Relaxed structures from a DFT study of these cases:
- Sc in place of one Mo atom in the top plane of the Mo(110) surface
- Sc in place of one Mo atom 2.1 Å below the Mo(110) surface
- Sc in place of one Mo atom 4.4 Å below the Mo(110) surface

They can include metastable forms, forms that only their symmetry keeps from distorting, and reference structures, such as a clean host or a free molecule. Many lattices were held, and may come from another functional. Learned potentials proposed many of the starting structures, and made any amorphous part.

A slab (47 Mo and 1 Sc atoms), relaxed in rev-vdW-DF2 with the first 16 atoms held:
48
Lattice="7.7127 0 0 -2.5709 7.2716 0 0 0 24.6" pbc="T T F"
Mo 0 0 5.5
Mo 2.571 0.909 5.5
Mo 5.142 1.818 5.5
Mo 0 2.727 5.5
Mo 2.571 3.636 5.5
Mo 5.142 4.545 5.5
Mo 0 5.454 5.5
Mo 2.571 6.363 5.5
Mo 3.856 0 7.727
Mo 6.427 0.909 7.727
Mo 1.286 1.818 7.727
Mo 3.856 2.727 7.727
Mo -1.286 3.636 7.727
Mo 1.286 4.545 7.727
Mo 3.856 5.454 7.727
Mo -1.286 6.363 7.727
Mo 2.571 0.909 9.947
Mo 0 2.727 9.947
Mo 0 -0.001 9.959
Mo 5.142 1.818 9.966
Mo 2.571 3.636 9.959
Mo 5.14 4.546 9.958
Mo 0 5.454 9.966
Mo 2.573 6.361 9.958
Mo 6.431 0.91 12.18
Mo 1.286 1.818 12.191
Mo 3.853 2.725 12.179
Mo 6.421 3.64 12.189
Mo 1.285 4.541 12.179
Mo 3.856 5.454 12.189
Mo -1.285 6.366 12.18
Mo 1.291 7.267 12.189
Mo 2.561 0.916 14.394
Mo 5.142 1.817 14.414
Mo 0.011 2.719 14.394
Mo 5.147 4.54 14.414
Mo 0 5.453 14.414
Mo 2.565 6.366 14.414
Mo 2.583 3.653 14.451
Mo 5.13 7.254 14.452
Mo 6.452 1.02 16.535
Mo 3.83 2.615 16.536
Mo 6.42 3.641 16.533
Mo 1.189 4.482 16.536
Mo -1.189 6.423 16.535
Mo 1.293 7.267 16.533
Mo 1.287 1.819 16.591
Sc 3.856 5.453 16.928

A slab (47 Mo and 1 Sc atoms), relaxed in rev-vdW-DF2 with the first 16 atoms held:
48
Lattice="7.7127 0 0 -2.5709 7.2716 0 0 0 24.6" pbc="T T F"
Mo 0 0 5.5
Mo 2.571 0.909 5.5
Mo 5.142 1.818 5.5
Mo 0 2.727 5.5
Mo 2.571 3.636 5.5
Mo 5.142 4.545 5.5
Mo 0 5.454 5.5
Mo 2.571 6.363 5.5
Mo 3.856 0 7.727
Mo 6.427 0.909 7.727
Mo 1.286 1.818 7.727
Mo 3.856 2.727 7.727
Mo -1.286 3.636 7.727
Mo 1.286 4.545 7.727
Mo 3.856 5.454 7.727
Mo -1.286 6.363 7.727
Mo 2.571 0.909 9.956
Mo 5.145 1.821 9.954
Mo 0.002 2.725 9.968
Mo 2.573 3.64 9.954
Mo 5.142 4.545 9.956
Mo -0.001 5.45 9.954
Mo 2.569 6.364 9.968
Mo 5.138 7.269 9.954
Mo 6.427 0.909 12.192
Mo 1.265 1.832 12.156
Mo 3.86 2.733 12.187
Mo 6.42 3.641 12.177
Mo 1.286 4.545 12.192
Mo 3.864 5.449 12.177
Mo -1.289 6.357 12.187
Mo 1.306 7.257 12.156
Sc 2.571 0.909 14.418
Mo 5.176 1.842 14.435
Mo -0.009 2.733 14.449
Mo 2.582 3.676 14.435
Mo 5.142 4.545 14.438
Mo -0.011 5.414 14.435
Mo 2.58 6.356 14.449
Mo 5.108 7.248 14.435
Mo 3.853 2.722 16.542
Mo -1.282 6.367 16.541
Mo 6.427 0.909 16.566
Mo 1.228 1.859 16.616
Mo 6.414 3.645 16.602
Mo 1.285 4.544 16.566
Mo 3.87 5.444 16.602
Mo 1.344 7.231 16.616

A slab (47 Mo and 1 Sc atoms), relaxed in rev-vdW-DF2 with the first 16 atoms held:
48
Lattice="7.7127 0 0 -2.5709 7.2716 0 0 0 24.6" pbc="T T F"
Mo 0 0 5.5
Mo 2.571 0.909 5.5
Mo 5.142 1.818 5.5
Mo 0 2.727 5.5
Mo 2.571 3.636 5.5
Mo 5.142 4.545 5.5
Mo 0 5.454 5.5
Mo 2.571 6.363 5.5
Mo 3.856 0 7.727
Mo 6.427 0.909 7.727
Mo 1.286 1.818 7.727
Mo 3.856 2.727 7.727
Mo -1.286 3.636 7.727
Mo 1.286 4.545 7.727
Mo 3.856 5.454 7.727
Mo -1.286 6.363 7.727
Mo 2.546 0.927 9.928
Mo -0.009 2.733 9.947
Mo 5.151 4.538 9.947
Mo 2.596 6.345 9.928
Mo 0 0 9.965
Mo 5.138 1.813 9.971
Mo 2.571 3.636 9.965
Mo 0.004 5.459 9.971
Sc 3.856 0 12.196
Mo 6.467 0.934 12.193
Mo 1.275 1.825 12.196
Mo 3.867 2.773 12.193
Mo -1.285 3.636 12.191
Mo 1.275 4.499 12.193
Mo 3.867 5.446 12.195
Mo -1.325 6.337 12.193
Mo 0 0 14.443
Mo 5.145 1.823 14.435
Mo 2.571 3.636 14.442
Mo -0.003 5.449 14.435
Mo 2.551 0.923 14.475
Mo -0.007 2.732 14.457
Mo 5.149 4.54 14.457
Mo 2.591 6.349 14.475
Mo 3.855 0.002 16.574
Mo 6.424 0.911 16.577
Mo 1.297 1.811 16.562
Mo 3.855 2.729 16.578
Mo 6.425 3.638 16.569
Mo 1.282 4.546 16.577
Mo 3.841 5.464 16.562
Mo -1.288 6.362 16.577
